Relaxed surfaces of AuPd2Li2In3Ti3 (I-4m2)

Miller indices refer to the conventional cell with roughly a = 4.4 Å, c = 18.8 Å. A slab's termination, or an adsorbate's site, needn't be the most stable one. Unless it was free, the lattice is the bulk crystal's, which may come from another functional.

A (103) slab (3 Au, 9 In, 6 Li, 6 Pd and 9 Ti atoms), relaxed in r2SCAN with the first 11 atoms held:
33
Lattice="4.4579 0 0 -2.2289 11.638 0 0 0 24.7742" pbc="T T F"
Ti 2.229 3.898 11.03
Ti 2.229 11.612 10.999
Ti 0 7.822 11.061
Pd 2.229 1.317 11.941
Pd 0 5.198 11.943
Au 2.229 9.077 11.942
In 0 2.617 12.854
In 2.229 6.491 12.85
In 0 10.381 12.858
Li 0 0.051 13.776
Li 2.229 3.903 13.757
Ti 0 2.644 7.53
Ti 2.229 6.456 7.558
Ti 0 10.298 7.719
Au 0 0.025 8.181
Pd 2.229 3.881 8.291
Pd 0 7.738 8.333
In 2.229 1.304 9.195
In 0 5.172 9.162
In 2.229 9.05 9.161
Li 0 2.612 10.206
Li 2.229 6.456 10.192
Ti 2.229 9.06 14.693
Ti 2.229 1.338 14.76
Ti 0 5.207 14.771
Pd 0 2.615 15.595
Au 2.229 6.47 15.576
Pd 0 10.4 15.614
In 0 7.805 16.157
In 0 0.046 16.364
In 2.229 3.911 16.422
Li 2.229 9.099 17.471
Li 2.229 1.313 17.558

A (001) slab (4 Au, 12 In, 8 Li, 8 Pd and 12 Ti atoms), relaxed in r2SCAN:
44
Lattice="6.3044 0 0 0 6.3044 0 0 0 33.7503" pbc="T T F"
Au 0 0 7.642
In 1.726 1.726 8.81
In 4.578 4.578 8.81
Ti 4.662 1.643 8.941
Ti 1.643 4.662 8.941
Li 0 0 10.449
Pd 3.152 0 10.536
Pd 0 3.152 10.536
Li 3.152 3.152 10.638
Ti 1.563 1.563 12.11
In 4.739 1.565 12.112
In 1.565 4.739 12.112
Ti 4.741 4.741 12.11
Pd 0 0 13.71
Li 3.152 0 13.684
Li 0 3.152 13.684
Pd 3.152 3.152 13.684
In 1.582 1.582 15.282
Ti 4.73 1.574 15.341
Ti 1.574 4.73 15.341
In 4.722 4.722 15.282
Au 3.152 0 16.875
Au 0 3.152 16.875
Ti 1.578 1.578 18.41
Ti 4.726 4.726 18.41
In 4.735 1.57 18.469
In 1.57 4.735 18.469
Pd 3.152 3.152 20.041
Pd 0 0 20.066
Li 3.152 0 20.066
Li 0 3.152 20.066
In 1.587 1.587 21.638
Ti 4.715 1.589 21.64
Ti 1.589 4.715 21.64
In 4.717 4.717 21.638
Li 0 0 23.113
Pd 3.152 0 23.215
Pd 0 3.152 23.215
Li 3.152 3.152 23.301
Ti 1.509 1.509 24.81
Ti 4.795 4.795 24.81
In 4.878 1.426 24.94
In 1.426 4.878 24.94
Au 3.152 3.152 26.108

A (103) slab (3 Au, 9 In, 6 Li, 6 Pd and 9 Ti atoms), relaxed in r2SCAN with the first 13 atoms held:
33
Lattice="4.4579 0 0 -2.2289 11.638 0 0 0 25.6271" pbc="T T F"
Li 0 0.051 10.999
Li 2.229 3.903 10.98
Ti 2.229 1.337 11.901
Ti 0 5.26 11.933
Ti 2.229 9.051 11.87
Pd 0 2.637 12.814
Au 2.229 6.515 12.814
Pd 0 10.394 12.813
In 0 0.056 13.726
In 2.229 3.93 13.722
In 0 7.82 13.729
Li 2.229 1.342 14.629
Li 2.229 9.127 14.647
Li 0 2.641 7.227
Ti -2.229 11.637 8.347
Ti 2.229 4.029 8.411
Ti 0 7.734 8.586
Pd 2.229 1.378 8.909
Pd 0 5.178 9.121
Au 2.229 9.089 9.053
In 0 2.587 10.046
In 0 10.435 10.049
In 2.229 6.5 10.063
Ti 2.229 6.51 15.65
Ti 0 2.667 15.69
Ti 0 10.41 15.658
Au 2.229 3.915 16.436
Pd 0 7.886 16.397
Pd 0 0.033 16.473
In 0 5.308 17.099
In 2.229 1.357 17.306
In 2.229 9.042 17.271
Li 0 10.383 18.459

A (101) slab (3 Au, 9 In, 6 Li, 6 Pd and 9 Ti atoms), relaxed in r2SCAN with the first 11 atoms held:
33
Lattice="4.4579 0 0 -2.2289 9.7825 0 0 0 27.0094" pbc="T T F"
Ti 0 0.985 11.691
Pd 2.229 2.582 12.064
In 0 4.129 12.426
Li 2.229 5.659 12.784
Ti 0 7.274 13.162
Au 2.229 8.767 13.512
In 2.229 0.536 13.875
Li 0 2.092 14.239
Ti 2.229 3.622 14.597
Pd 0 5.169 14.959
In 2.229 6.707 15.319
Li 2.229 6.928 7.349
Ti 0 2.198 7.554
Pd 2.229 3.576 7.973
In 0 5.27 8.037
Au 2.229 9.675 8.939
Ti 0 8.202 9.035
In 2.229 1.439 9.58
Li 0 3.206 9.985
Ti 2.229 4.771 10.21
Pd 0 6.207 10.692
In 2.229 7.756 10.956
Ti 2.229 9.773 16.124
Pd 2.229 1.58 16.35
In 0 3.053 16.714
Li 2.229 4.662 17.062
Ti 0 6.302 17.653
Au 2.229 7.738 17.91
In 0 9.417 18.303
Ti 2.229 2.518 18.737
Pd 0 4.117 19.105
In 2.229 5.515 19.676
Li 2.229 9.562 19.942

A (101) slab (3 Au, 9 In, 6 Li, 6 Pd and 9 Ti atoms), relaxed in r2SCAN with the first 11 atoms held:
33
Lattice="4.4579 0 0 -2.2289 9.7825 0 0 0 27.0094" pbc="T T F"
Ti 0 0.985 11.691
Pd 2.229 2.582 12.064
In 0 4.129 12.426
Li 2.229 5.659 12.784
Ti 0 7.274 13.162
Au 2.229 8.767 13.512
In 2.229 0.536 13.875
Li 0 2.092 14.239
Ti 2.229 3.622 14.597
Pd 0 5.169 14.959
In 2.229 6.707 15.319
Li 2.229 6.958 7.326
Ti 0 2.194 7.555
Pd 2.229 3.579 7.976
In 0 5.286 8.023
Au 2.229 9.668 8.937
Ti 0 8.196 9.025
In 2.229 1.438 9.579
Li 0 3.209 9.979
Ti 2.229 4.776 10.205
Pd 0 6.205 10.694
In 2.229 7.755 10.956
Ti 2.229 9.775 16.13
Pd 2.229 1.581 16.349
In 0 3.054 16.714
Li 2.229 4.658 17.059
Ti 0 6.291 17.652
Au 2.229 7.732 17.917
In 0 9.393 18.27
Ti 2.229 2.518 18.747
Pd 0 4.094 19.111
In 2.229 5.501 19.671
Li 2.229 9.74 19.872

A (114) slab (8 Au, 24 In, 16 Li, 16 Pd and 24 Ti atoms), relaxed in r2SCAN with the first 34 atoms held:
88
Lattice="11.8495 0 0 -3.3542 12.1545 0 0 0 25.2144" pbc="T T F"
Li 4.253 4.444 10.846
Li 2.576 10.521 10.846
Pd 5.105 1.409 10.855
Pd 3.428 7.486 10.855
In 2.571 2.344 11.293
Ti 1.732 5.383 11.293
In 0.893 8.422 11.293
Ti 0.055 11.46 11.293
Pd 0.874 0.241 11.73
Li 0.05 3.284 11.74
Pd -0.803 6.318 11.73
Li -1.627 9.361 11.74
Ti 9.308 4.204 12.139
Ti 7.631 10.281 12.139
In 10.196 1.179 12.173
In 8.519 7.256 12.173
Au 6.818 5.152 12.607
Au 5.141 11.229 12.607
In 5.956 0.009 13.042
In 4.279 6.086 13.042
Ti 5.166 3.061 13.075
Ti 3.489 9.138 13.075
Li 3.414 0.942 13.474
Pd 2.59 3.985 13.484
Li 1.737 7.019 13.474
Pd 0.913 10.062 13.484
Ti 0.893 1.882 13.922
In 0.055 4.92 13.922
Ti -0.784 7.959 13.922
In -1.622 10.997 13.922
Pd 10.208 2.817 14.359
Li 9.384 5.86 14.369
Pd 8.531 8.894 14.359
Li 7.706 11.937 14.369
Li 6.332 1.799 6.892
In 8.978 1.056 7.397
Li -0.804 11.851 7.392
Au 11.538 0.05 7.461
Li 6.545 9.52 7.721
Ti 8.425 3.801 7.975
Li 0.886 6.558 8.032
In 8.053 6.514 8.178
Pd 5.999 4.667 8.41
In 3.553 5.916 8.53
Pd 4.264 11.073 8.519
In 1.685 12.01 8.545
Ti 4.294 2.765 8.814
Ti 2.659 8.858 8.8
Pd 0.218 9.733 9.161
Pd 1.728 3.855 9.283
In -0.882 4.791 9.407
Ti 0.162 1.635 9.517
In -2.275 10.734 9.456
Ti -1.531 7.73 9.603
Ti 6.857 11.712 9.708
Au 9.461 2.486 9.931
Au 7.781 8.657 9.933
Ti 7.596 0.531 10.423
Ti 5.969 6.568 10.36
In 5.183 9.454 10.445
In 6.878 3.393 10.504
In 5.994 9.689 14.718
In 7.7 3.608 14.764
Ti 6.841 6.853 14.811
Ti 8.495 0.731 14.872
Au 5.868 1.599 15.284
Au 4.225 7.591 15.28
Ti 5.112 4.688 15.513
Ti 0.791 11.662 15.592
Ti 2.484 5.562 15.703
In 3.275 2.471 15.761
In 1.725 8.781 15.812
Pd 1.608 0.377 16.019
Pd 0.031 6.59 15.951
Ti 10.212 4.364 16.383
Ti 8.503 10.493 16.413
In 10.903 1.421 16.688
Pd 7.722 5.459 16.693
In 9.395 7.611 16.695
Pd 6.036 11.256 16.807
In 3.33 11.744 17.033
Ti 4.438 9.234 17.242
Li -0.585 9.525 17.415
Li 6.634 2.944 17.473
Li 1.247 2.849 17.618
Au 3.705 4.453 17.747
In 5.436 6.606 17.783
Li 7.287 8.601 18.386

A (114) slab (8 Au, 24 In, 16 Li, 16 Pd and 24 Ti atoms), relaxed in r2SCAN with the first 34 atoms held:
88
Lattice="11.8495 0 0 -3.3542 12.1545 0 0 0 25.2144" pbc="T T F"
Li 4.253 4.444 10.846
Li 2.576 10.521 10.846
Pd 5.105 1.409 10.855
Pd 3.428 7.486 10.855
In 2.571 2.344 11.293
Ti 1.732 5.383 11.293
In 0.893 8.422 11.293
Ti 0.055 11.46 11.293
Pd 0.874 0.241 11.73
Li 0.05 3.284 11.74
Pd -0.803 6.318 11.73
Li -1.627 9.361 11.74
Ti 9.308 4.204 12.139
Ti 7.631 10.281 12.139
In 10.196 1.179 12.173
In 8.519 7.256 12.173
Au 6.818 5.152 12.607
Au 5.141 11.229 12.607
In 5.956 0.009 13.042
In 4.279 6.086 13.042
Ti 5.166 3.061 13.075
Ti 3.489 9.138 13.075
Li 3.414 0.942 13.474
Pd 2.59 3.985 13.484
Li 1.737 7.019 13.474
Pd 0.913 10.062 13.484
Ti 0.893 1.882 13.922
In 0.055 4.92 13.922
Ti -0.784 7.959 13.922
In -1.622 10.997 13.922
Pd 10.208 2.817 14.359
Li 9.384 5.86 14.369
Pd 8.531 8.894 14.359
Li 7.706 11.937 14.369
Li 6.335 1.846 6.88
In 8.955 1.082 7.419
Li 2.497 0.085 7.515
Au 11.52 0.086 7.471
Li 6.535 9.517 7.721
Ti 8.455 3.851 7.983
Li 0.888 6.508 7.995
In 8.035 6.56 8.153
Pd 6.006 4.688 8.412
In 3.551 5.913 8.529
Pd 4.26 11.075 8.519
In 1.689 12.019 8.537
Ti 4.28 2.776 8.816
Ti 2.669 8.841 8.804
Pd 0.22 9.747 9.169
Pd 1.752 3.832 9.267
In -0.855 4.784 9.412
In -2.269 10.749 9.444
Ti 0.167 1.659 9.519
Ti -1.534 7.713 9.589
Ti 6.847 11.712 9.708
Au 9.459 2.496 9.938
Au 7.785 8.675 9.936
Ti 7.6 0.533 10.425
Ti 5.979 6.568 10.351
In 5.181 9.454 10.443
In 6.875 3.394 10.498
In 5.992 9.691 14.72
In 7.703 3.607 14.763
Ti 6.836 6.858 14.8
Ti 8.49 0.724 14.872
Au 5.866 1.603 15.28
Au 4.224 7.596 15.276
Ti 5.128 4.687 15.511
Ti 0.805 11.649 15.608
Ti 2.475 5.568 15.695
In 3.276 2.475 15.761
In 1.713 8.764 15.809
Pd 1.611 0.385 16.017
Pd 0.016 6.568 15.966
Ti 10.204 4.375 16.39
Ti 8.505 10.487 16.41
In 10.906 1.413 16.683
Pd 7.705 5.461 16.689
In 9.381 7.605 16.691
Pd 6.036 11.257 16.81
In 3.339 11.782 17.051
Ti 4.404 9.251 17.24
Li -0.572 9.477 17.417
Li 6.626 2.945 17.476
Li 1.195 2.991 17.539
Au 3.697 4.465 17.737
In 5.423 6.621 17.775
Li 7.265 8.614 18.381

A (112) slab (8 Au, 24 In, 16 Li, 16 Pd and 24 Ti atoms), relaxed in r2SCAN with the first 30 atoms held:
88
Lattice="10.0332 0 0 0 12.6088 0 0 0 25.6749" pbc="T T F"
Pd 4.049 0 11.343
Ti 9.013 1.576 11.325
Li 4.032 3.152 11.337
In 9.071 4.728 11.344
Pd 4.049 6.304 11.343
Ti 9.013 7.881 11.325
Li 4.032 9.457 11.337
In 9.071 11.033 11.344
In 2.046 1.576 12.34
Au 7.062 3.152 12.34
Ti 2.046 4.728 12.34
In 2.046 7.881 12.34
Au 7.062 9.457 12.34
Ti 2.046 11.033 12.34
Pd 0.042 0 13.337
Li 0.059 3.152 13.342
In 5.054 4.728 13.335
Pd 0.042 6.304 13.337
Li 0.059 9.457 13.342
In 5.054 11.033 13.335
Ti 5.111 1.576 13.354
Ti 5.111 7.881 13.354
Li 3.042 0 14.33
In 8.08 1.576 14.337
Pd 3.059 3.152 14.335
Ti 8.023 4.728 14.318
Li 3.042 6.304 14.33
In 8.08 7.881 14.337
Pd 3.059 9.457 14.335
Ti 8.023 11.033 14.318
Li 2.996 2.84 6.748
Li 2.912 9.235 6.794
In 7.013 4.783 7.156
Li 4.5 6.051 7.24
Ti 7.006 7.648 7.508
Pd 2.261 0.183 7.563
Pd 1.887 6.524 7.619
Li 5.372 0.362 7.656
In 7.571 10.374 7.784
In 0.171 1.727 7.978
In 9.939 8.233 8.143
Ti 0.011 4.631 8.322
Pd 5.15 9.188 8.4
Ti 0.298 11.107 8.416
Pd 5.107 3.193 8.566
Ti 7.991 3.022 9.055
In 3.23 10.978 9.236
Au 8.233 0.025 9.253
Ti 3.093 1.617 9.34
In 2.992 4.696 9.275
Au 8.17 6.275 9.332
Ti 3.078 7.866 9.352
Li 1.097 0.092 10.347
Pd 0.975 3.126 10.345
Ti 6.054 4.793 10.316
Li 0.995 6.371 10.265
Ti 6.09 11.035 10.29
In 6.056 1.411 10.357
In 6.084 7.768 10.408
Pd 1.079 9.499 10.355
In 1.064 4.681 15.279
In 1.063 10.985 15.279
Au 6.065 -0.001 15.401
Ti 1.112 1.618 15.426
Au 6.067 6.298 15.402
Ti 1.11 7.918 15.422
Li 9.123 0.029 16.287
Pd 9.034 3.219 16.285
Ti 3.993 4.682 16.326
Li 9.121 6.332 16.291
Pd 9.037 9.519 16.287
Ti 3.991 10.988 16.325
In 3.996 1.559 16.434
In 3.996 7.862 16.431
Ti 7 1.926 17.101
Ti 7 8.228 17.097
Pd 1.929 6.225 17.23
Pd 1.929 12.531 17.229
In 7.246 11.333 17.649
In 7.245 5.03 17.656
Ti 0.157 4.503 18.091
Ti 0.155 10.812 18.093
Au 5.107 3.416 18.238
Au 5.109 9.72 18.234
In 9.988 1.555 18.366
In 9.995 7.861 18.366
Li 2.618 2.418 18.759
Li 2.621 8.729 18.758

A (110) slab (4 Au, 12 In, 8 Li, 8 Pd and 12 Ti atoms), relaxed in r2SCAN with the first 22 atoms held:
44
Lattice="6.3044 0 0 -3.1522 9.5252 0 0 0 25.7327" pbc="T T F"
Au 3.152 0 10.502
Pd 0 3.174 10.502
Li 3.152 3.191 10.502
Li 0 6.334 10.502
Pd 3.152 6.351 10.502
Ti 1.576 1.533 12.078
In 4.728 1.594 12.078
Ti -1.576 4.763 12.078
In 1.576 4.763 12.078
In -1.576 7.931 12.078
Ti 1.576 7.992 12.078
Au 0 0 13.654
Li 0 3.191 13.654
Pd 3.152 3.174 13.654
Li 3.152 6.334 13.654
Pd 0 6.351 13.654
Ti 4.728 1.533 15.231
In 1.576 1.594 15.231
In -1.576 4.763 15.231
Ti 1.576 4.763 15.231
In 1.576 7.931 15.231
Ti -1.576 7.992 15.231
Li 0.168 3.254 6.724
Li 2.984 6.271 6.724
Au 0 0 7.408
Pd 3.057 3.291 7.532
Pd 0.095 6.234 7.532
In 1.556 1.602 8.884
Ti 4.792 1.602 8.948
In -1.576 4.763 8.888
Ti 1.576 4.763 8.941
Ti -1.64 7.923 8.948
In 1.597 7.923 8.884
Au 3.152 0 16.845
Pd -0.023 3.226 16.817
Pd 3.175 6.299 16.817
Li 2.997 3.079 16.914
Li 0.155 6.446 16.914
Ti 0.965 0.994 18.041
Ti 2.187 8.531 18.041
Ti -1.576 4.763 18.281
In 1.576 4.763 18.518
In 4.591 1.762 18.597
In -1.439 7.764 18.597

A (211) slab (6 Au, 18 In, 12 Li, 12 Pd and 18 Ti atoms), relaxed in r2SCAN with the first 24 atoms held:
66
Lattice="9.9682 0 0 2.9904 9.5772 0 0 0 26.4261" pbc="T T F"
Pd 4.984 3.675 11.145
Ti 9.968 2.044 11.316
In 2.99 8.511 11.641
Pd 7.975 6.939 11.806
Ti 2.99 5.359 11.971
Li 7.975 3.796 12.134
In 2.99 2.208 12.301
Au 7.975 0.623 12.467
Ti 5.981 8.675 12.626
Li 10.965 7.026 12.799
In 5.981 5.463 12.962
Pd 10.965 3.883 13.128
Ti 5.981 2.251 13.298
In 8.971 8.718 13.624
Pd 3.987 7.147 13.788
Ti 8.971 5.567 13.954
Li 3.987 4.004 14.117
In 8.971 2.415 14.283
Au 3.987 0.83 14.449
Ti 11.962 8.882 14.609
Li 6.978 7.233 14.782
In 1.994 5.67 14.945
Pd 6.978 4.09 15.11
Ti 1.994 2.459 15.281
Li 6.897 3.415 7.543
In 11.11 7.813 7.504
Li 8.497 6.802 7.565
In 1.211 1.894 8.097
Pd 5.926 6.329 8.124
Ti 11 4.993 8.181
Au 6.165 0.107 8.535
Ti 3.911 8.202 8.591
In 3.933 4.736 8.775
Ti 9.001 0.365 9.122
Pd 9.128 3.484 9.249
Ti 4.103 1.781 9.424
In 7.012 8.308 9.582
Ti 7.065 5.149 9.948
Pd 2.089 6.684 9.862
In 6.966 2.098 10.243
Li 1.99 3.528 10.222
Au 1.976 0.419 10.426
Ti 9.931 8.363 10.602
Li 4.981 6.745 10.725
In 9.97 5.315 10.984
In 4.968 8.963 15.517
Pd 9.986 7.328 15.785
Ti 5.043 5.757 16.016
Li 9.957 4.127 16.163
In 4.895 2.687 16.368
Au 9.933 1.009 16.459
Li 2.96 7.495 16.58
Ti 8.051 9.007 16.589
In 7.923 5.899 17.04
Ti 7.872 2.609 17.114
Pd 2.969 4.489 17.086
Pd 5.974 7.712 17.648
Ti 10.913 5.87 17.909
In 11.046 8.898 17.892
Au 6.042 1.135 18.314
In 1.334 2.73 18.416
Ti 4.191 9.423 18.412
Pd 8.99 4.117 18.739
Li 5.864 4.265 18.7
In 3.739 6.535 18.828
Li 8.001 8.148 19.362

A (102) slab (6 Au, 18 In, 12 Li, 12 Pd and 18 Ti atoms), relaxed in r2SCAN with the first 30 atoms held:
66
Lattice="4.4579 0 0 0 21.0335 0 0 0 27.506" pbc="T T F"
Ti 0 0.444 11.388
Pd 0 5.752 11.411
In 0 11.016 11.413
Li 0 16.253 11.404
Pd 2.229 1.93 12.083
In 2.229 7.183 12.081
Li 2.229 12.462 12.09
Ti 2.229 17.755 12.107
In 0 3.369 12.756
Ti 0 13.885 12.756
Au 0 19.144 12.756
Li 2.229 4.792 13.423
Ti 2.229 10.016 13.406
Pd 2.229 15.324 13.43
In 2.229 20.588 13.432
Li 0 1.001 14.109
Ti 0 6.294 14.125
Pd 0 11.502 14.102
In 0 16.755 14.1
Ti 2.229 2.424 14.775
Au 2.229 7.682 14.775
In 2.229 12.941 14.775
Pd 0 3.863 15.449
Li 0 14.364 15.441
Ti 0 19.588 15.425
In 0 9.126 15.451
Pd 2.229 0.04 16.121
In 2.229 5.294 16.118
Li 2.229 10.573 16.128
Ti 2.229 15.866 16.144
Li 0 18.353 7.252
Ti 0 2.609 7.567
Li 2.229 14.341 7.856
Pd 2.229 3.866 8.232
Li 2.229 7.297 8.353
Au 0 0.08 8.534
In 0 5.502 8.627
Ti 2.229 19.771 8.746
Ti 0 15.822 8.889
Pd 2.229 17.162 9.181
In 2.229 1.515 9.424
Ti 2.229 11.906 9.489
Pd 0 13.356 9.86
In 0 18.609 10.084
Li 0 3.069 10.168
Ti 0 8.083 10.31
Au 2.229 9.51 10.552
Ti 2.229 4.491 10.694
In 2.229 14.81 10.694
In 0 1.413 16.732
Au 0 17.235 16.783
Ti 0 12.034 17.009
Li 2.229 2.894 17.395
Pd 2.229 13.427 17.382
In 2.229 18.741 17.53
Ti 2.229 8.139 17.608
Pd 0 9.6 18.066
In 0 14.807 18.1
Ti 0 4.262 18.335
Ti 2.229 0.414 18.612
Au 2.229 5.621 18.822
In 2.229 11.012 18.77
In 0 7.152 19.207
Li 0 18.59 19.165
Pd 0 1.855 19.329
In 2.229 3.137 20.165

A (102) slab (6 Au, 18 In, 12 Li, 12 Pd and 18 Ti atoms), relaxed in r2SCAN with the first 30 atoms held:
66
Lattice="4.4579 0 0 0 21.0335 0 0 0 27.506" pbc="T T F"
Ti 0 0.444 11.388
Pd 0 5.752 11.411
In 0 11.016 11.413
Li 0 16.253 11.404
Pd 2.229 1.93 12.083
In 2.229 7.183 12.081
Li 2.229 12.462 12.09
Ti 2.229 17.755 12.107
In 0 3.369 12.756
Ti 0 13.885 12.756
Au 0 19.144 12.756
Li 2.229 4.792 13.423
Ti 2.229 10.016 13.406
Pd 2.229 15.324 13.43
In 2.229 20.588 13.432
Li 0 1.001 14.109
Ti 0 6.294 14.125
Pd 0 11.502 14.102
In 0 16.755 14.1
Ti 2.229 2.424 14.775
Au 2.229 7.682 14.775
In 2.229 12.941 14.775
Pd 0 3.863 15.449
Li 0 14.364 15.441
Ti 0 19.588 15.425
In 0 9.126 15.451
Pd 2.229 0.04 16.121
In 2.229 5.294 16.118
Li 2.229 10.573 16.128
Ti 2.229 15.866 16.144
Li 0 18.358 7.249
Ti 0 2.602 7.567
Li 2.229 14.34 7.85
Pd 2.229 3.874 8.228
Li 2.229 7.311 8.346
Au 0 0.077 8.536
In 0 5.511 8.624
Ti 2.229 19.773 8.743
Ti 0 15.824 8.892
Pd 2.229 17.163 9.179
In 2.229 1.521 9.421
Ti 2.229 11.911 9.494
Pd 0 13.359 9.864
In 0 18.608 10.083
Li 0 3.07 10.167
Ti 0 8.083 10.306
Au 2.229 9.509 10.553
Ti 2.229 4.495 10.69
In 2.229 14.81 10.694
In 0 1.413 16.731
Au 0 17.235 16.787
Ti 0 12.035 17.014
Li 2.229 2.893 17.396
Pd 2.229 13.428 17.385
In 2.229 18.737 17.516
Ti 2.229 8.135 17.608
Pd 0 9.601 18.065
In 0 14.808 18.102
Ti 0 4.266 18.328
Ti 2.229 0.42 18.624
Au 2.229 5.625 18.825
In 2.229 11.01 18.775
In 0 7.154 19.214
Li 0 18.706 19.153
Pd 0 1.85 19.323
In 2.229 3.136 20.157

A (100) slab (5 Au, 15 In, 10 Li, 10 Pd and 15 Ti atoms), relaxed in r2SCAN:
55
Lattice="4.4579 0 0 0 19.0503 0 0 0 23.6158" pbc="T T F"
Li 0 2.415 5.888
Li 0 15.944 6.239
In 2.229 7.764 7.241
In 2.229 1.659 7.307
In 2.229 14.44 7.271
Au 0 18.94 7.293
Ti 2.229 11.34 7.43
Ti 2.229 4.634 7.51
Pd 0 6.247 7.549
Pd 0 12.776 7.552
Ti 2.229 17.579 7.635
Ti 0 1.581 9.441
Ti 0 8.01 9.505
Au 2.229 9.545 9.457
Ti 0 14.442 9.469
Pd 2.229 3.186 9.626
Li 2.229 6.339 9.636
In 0 11.131 9.645
Li 2.229 12.867 9.608
In 0 17.487 9.615
In 0 4.697 9.659
Pd 2.229 15.935 9.655
Au 0 0.066 11.808
In 2.229 1.579 11.808
Li 0 3.08 11.808
Ti 2.229 4.763 11.808
Pd 0 6.406 11.808
In 2.229 8.01 11.808
Ti 2.229 11.096 11.808
Pd 0 12.734 11.808
In 2.229 14.29 11.808
Li 0 15.849 11.808
Ti 2.229 17.576 11.808
Pd 2.229 3.186 13.99
In 0 4.697 13.957
Li 2.229 6.339 13.98
In 0 11.131 13.971
Li 2.229 12.867 14.008
Pd 2.229 15.935 13.961
In 0 17.487 14.001
Ti 0 8.01 14.111
Ti 0 14.442 14.147
Ti 0 1.581 14.175
Au 2.229 9.545 14.159
Ti 2.229 17.579 15.981
Ti 2.229 4.634 16.106
Pd 0 6.247 16.067
Pd 0 12.776 16.064
Ti 2.229 11.34 16.186
In 2.229 1.659 16.309
In 2.229 14.44 16.345
Au 0 18.94 16.322
In 2.229 7.764 16.375
Li 0 15.944 17.377
Li 0 2.415 17.728

A (100) slab (5 Au, 15 In, 10 Li, 10 Pd and 15 Ti atoms), relaxed in r2SCAN:
55
Lattice="4.4579 0 0 0 19.0503 0 0 0 23.6158" pbc="T T F"
Li 0 2.525 5.961
Li 0 15.943 6.218
In 2.229 7.821 7.212
In 2.229 14.44 7.249
In 2.229 1.641 7.311
Au 0 18.938 7.305
Ti 2.229 11.282 7.444
Ti 2.229 4.651 7.514
Pd 0 6.27 7.545
Pd 0 12.766 7.55
Ti 2.229 17.559 7.628
Ti 0 1.582 9.444
Ti 0 8.003 9.511
Au 2.229 9.538 9.482
Ti 0 14.425 9.463
Pd 2.229 3.185 9.624
In 0 4.698 9.646
Li 2.229 6.357 9.619
In 0 11.126 9.648
Li 2.229 12.853 9.589
In 0 17.474 9.615
Pd 2.229 15.923 9.657
Au 0 0.058 11.808
In 2.229 1.577 11.808
Li 0 3.083 11.808
Ti 2.229 4.761 11.808
Pd 0 6.388 11.808
In 2.229 7.992 11.808
Ti 2.229 11.092 11.808
Pd 0 12.732 11.808
In 2.229 14.278 11.808
Li 0 15.837 11.808
Ti 2.229 17.572 11.808
Pd 2.229 3.185 13.991
In 0 4.698 13.97
Li 2.229 6.357 13.997
In 0 11.126 13.968
Li 2.229 12.853 14.026
Pd 2.229 15.923 13.959
In 0 17.474 14.001
Ti 0 8.003 14.105
Au 2.229 9.538 14.134
Ti 0 1.582 14.172
Ti 0 14.425 14.153
Ti 2.229 17.559 15.988
Ti 2.229 4.651 16.101
Pd 0 6.27 16.071
Pd 0 12.766 16.066
Ti 2.229 11.282 16.172
In 2.229 1.641 16.305
Au 0 18.938 16.311
In 2.229 7.821 16.404
In 2.229 14.44 16.367
Li 0 15.943 17.398
Li 0 2.525 17.655

A (116) slab (5 Au, 15 In, 10 Li, 10 Pd and 15 Ti atoms), relaxed in r2SCAN:
55
Lattice="6.3044 0 0 0 13.4222 0 0 0 23.7245" pbc="T T F"
Li 3.487 4.515 6.148
Li 3.384 8.994 6.296
In 4.642 2.234 7.232
In 4.658 6.731 7.291
In 4.692 11.243 7.303
Au 0.057 0.076 7.49
Ti 1.651 2.266 7.526
Pd 0.041 4.482 7.491
Pd 6.303 8.947 7.54
Ti 1.61 6.726 7.557
Ti 1.403 11.187 7.639
Ti 4.64 4.497 9.443
Pd 3.147 2.228 9.635
Li 6.2 2.284 9.605
In 1.6 4.474 9.627
Li 6.211 6.71 9.628
Ti 4.682 9.013 9.57
Au 3.124 11.23 9.634
Ti 4.701 13.389 9.559
In 1.556 0.039 9.744
Pd 3.121 6.714 9.653
In 1.622 8.949 9.651
Li 3.216 4.501 11.797
Pd 6.266 4.514 11.795
Ti 1.545 11.187 11.839
Li 3.216 0.038 11.928
Pd 6.266 0.025 11.929
Ti 1.545 2.269 11.862
In 4.735 2.269 11.862
Ti 1.545 6.774 11.885
In 4.718 6.755 11.869
Au 6.286 8.98 11.862
In 4.718 11.206 11.856
In 1.556 4.499 13.98
In 1.6 0.065 14.098
Pd 3.147 2.311 14.089
Li 6.2 2.255 14.12
Au 3.124 6.731 14.09
In 1.622 9.012 14.073
Pd 3.121 11.247 14.071
Li 6.211 11.251 14.096
Ti 4.701 4.572 14.165
Ti 4.682 8.948 14.155
Ti 4.64 0.042 14.281
Ti 1.403 6.774 16.086
Pd 0.041 0.057 16.233
Ti 1.651 2.273 16.199
Au 0.057 4.463 16.235
Pd 6.303 9.014 16.184
Ti 1.61 11.235 16.168
In 4.692 6.718 16.421
In 4.658 11.23 16.433
In 4.642 2.304 16.492
Li 3.384 8.967 17.429
Li 3.487 0.024 17.577
